Relaxed surfaces of HoVO4 (I41/amd)

Miller indices refer to the conventional cell with roughly a = 7.1 Å, c = 6.2 Å. A slab's termination, or an adsorbate's site, needn't be the most stable one. Unless it was free, the lattice is the bulk crystal's, which may come from another functional.

A (100) slab (6 Ho, 24 O and 6 V atoms), relaxed in r2SCAN+rVV10:
36
Lattice="6.2485 0 0 0 7.0669 0 0 0 25.0269" pbc="T T F"
O 0.392 1.767 7.731
O 5.856 5.3 7.731
O 4.34 0.466 8.872
V 5.485 1.767 8.919
O 4.34 3.068 8.872
O 1.909 3.999 8.872
V 0.764 5.3 8.919
O 1.909 6.601 8.872
Ho 2.31 1.767 9.052
Ho 3.938 5.3 9.052
O 0.288 1.767 10.297
O 5.96 5.3 10.297
O 2.798 1.767 11.209
O 3.45 5.3 11.209
O 4.984 0.456 12.513
Ho 0.758 1.767 12.513
V 3.901 1.767 12.513
O 4.984 3.077 12.513
O 1.265 3.99 12.513
V 2.347 5.3 12.513
Ho 5.491 5.3 12.513
O 1.265 6.611 12.513
O 2.798 1.767 13.818
O 3.45 5.3 13.818
O 0.288 1.767 14.729
O 5.96 5.3 14.729
Ho 2.31 1.767 15.975
Ho 3.938 5.3 15.975
V 5.485 1.767 16.108
V 0.764 5.3 16.108
O 4.34 0.466 16.155
O 4.34 3.068 16.155
O 1.909 3.999 16.155
O 1.909 6.601 16.155
O 0.392 1.767 17.296
O 5.856 5.3 17.296

A (310) slab (10 Ho, 40 O and 10 V atoms), relaxed in r2SCAN+rVV10:
60
Lattice="6.2485 0 0 -3.1242 11.1738 0 0 0 27.8819" pbc="T T F"
O 2.631 10.368 7.717
O 2.01 0.496 8.391
V -2.361 10.614 8.823
O 3.477 6.803 8.853
Ho 0.764 10.509 9.032
O -1.304 9.276 9.229
O 1.169 8.414 9.513
O 2.722 3.47 9.978
V 2.341 7.206 9.981
Ho -0.846 7.26 10.105
O 2.837 11.076 10.149
O 1.203 5.963 10.358
O -1.226 5.084 10.614
O 3.446 0.105 11.045
V 3.88 3.875 11.093
Ho 0.802 3.929 11.224
O 3.388 7.642 11.284
O 5.035 2.635 11.464
O 1.269 1.799 11.888
O -0.34 7.959 12.141
Ho 5.479 0.565 12.235
V 2.345 0.545 12.285
O 2.842 4.339 12.395
O -1.878 10.485 12.705
O 1.849 9.611 12.958
O 0.325 4.625 13.26
V 0.77 8.371 13.376
Ho 3.873 8.382 13.382
O 3.438 0.964 13.515
O 1.855 7.132 13.793
O 4.393 6.277 14.089
O -0.314 1.271 14.367
V -0.77 5.037 14.506
Ho 2.375 5.027 14.5
O -0.325 8.784 14.622
O 4.4 3.797 14.923
O 1.878 2.924 15.177
O 3.406 9.07 15.487
V 0.779 1.69 15.597
Ho 3.894 1.67 15.647
O 0.34 5.45 15.741
O 1.855 0.435 15.994
O 1.213 10.774 16.418
O 2.861 5.766 16.598
Ho -0.802 9.48 16.658
O -0.322 2.13 16.836
V 2.369 9.533 16.789
O 1.226 8.325 17.268
O -1.203 7.445 17.524
O 3.412 2.333 17.733
Ho 0.846 6.149 17.777
V 3.907 6.202 17.901
O -2.722 9.938 17.904
O -1.169 4.995 18.369
O 1.304 4.133 18.653
Ho -0.764 2.9 18.85
O 2.772 6.606 19.029
V 2.361 2.794 19.059
O 1.114 1.739 19.491
O 3.618 3.041 20.165

A (110) slab (6 Ho, 24 O and 6 V atoms), relaxed in r2SCAN+rVV10:
36
Lattice="5.8933 0 0 -2.5809 5.2982 0 0 0 29.6853" pbc="T T F"
O 0.674 0.129 7.634
O 3.928 2.52 7.634
V -1.936 3.974 8.5
Ho 2.301 1.325 8.717
O 2.536 3.61 9.458
O -0.513 4.338 9.458
O 3.863 0.897 10.203
O 0.739 1.752 10.203
V -0.645 1.325 11.113
Ho 1.011 3.974 11.068
O -0.848 2.731 12.038
O 2.87 5.216 12.038
O 2.103 2.742 12.661
O -0.081 5.206 12.661
V 2.301 1.325 13.586
Ho -1.936 3.974 13.605
O 0.937 0.891 14.514
O 3.666 1.758 14.514
O -0.354 3.54 15.171
O 2.376 4.407 15.171
Ho -0.645 1.325 16.081
V 1.011 3.974 16.099
O 3.393 0.093 17.024
O 1.209 2.556 17.024
O 0.443 0.082 17.648
O 4.16 2.567 17.648
Ho 2.301 1.325 18.617
V -1.936 3.974 18.572
O 2.573 3.546 19.482
O -0.551 4.401 19.482
O 3.826 0.961 20.227
O 0.777 1.688 20.227
Ho 1.011 3.974 20.968
V -0.645 1.325 21.185
O -0.616 2.778 22.051
O 2.638 5.169 22.051

A (100) slab (10 Ho, 40 O and 10 V atoms), relaxed in r2SCAN+rVV10 with the first 16 atoms held:
60
Lattice="6.2485 0 0 0 7.0669 0 0 0 32.0938" pbc="T T F"
O 2.815 1.767 13.823
O 3.434 5.3 13.823
O 0.31 1.767 14.737
O 5.939 5.3 14.737
O 4.377 0.457 16.047
Ho 2.343 1.767 16.047
V 5.467 1.767 16.047
O 4.377 3.077 16.047
O 1.872 3.99 16.047
V 0.781 5.3 16.047
Ho 3.905 5.3 16.047
O 1.872 6.61 16.047
O 0.31 1.767 17.357
O 5.939 5.3 17.357
O 2.815 1.767 18.27
O 3.434 5.3 18.27
O 0.392 1.767 7.729
O 5.857 5.3 7.729
O 4.34 0.466 8.87
V 5.485 1.767 8.916
O 4.34 3.068 8.87
O 1.908 3.999 8.87
V 0.763 5.3 8.916
O 1.908 6.601 8.87
Ho 2.312 1.767 9.054
Ho 3.936 5.3 9.054
O 0.289 1.767 10.295
O 5.96 5.3 10.295
O 2.796 1.767 11.212
O 3.452 5.3 11.212
O 4.991 0.457 12.523
Ho 0.769 1.767 12.501
V 3.904 1.767 12.519
O 4.991 3.076 12.523
O 1.257 3.991 12.523
V 2.344 5.3 12.519
Ho 5.48 5.3 12.501
O 1.257 6.61 12.523
O 4.991 0.457 19.571
Ho 0.769 1.767 19.593
V 3.904 1.767 19.575
O 4.991 3.076 19.571
O 1.257 3.991 19.571
V 2.344 5.3 19.575
Ho 5.48 5.3 19.593
O 1.257 6.61 19.571
O 2.796 1.767 20.881
O 3.452 5.3 20.881
O 0.289 1.767 21.799
O 5.96 5.3 21.799
Ho 2.312 1.767 23.04
Ho 3.936 5.3 23.04
O 4.34 0.466 23.224
V 5.485 1.767 23.178
O 4.34 3.068 23.224
O 1.908 3.999 23.224
V 0.763 5.3 23.178
O 1.908 6.601 23.224
O 0.392 1.767 24.365
O 5.857 5.3 24.365
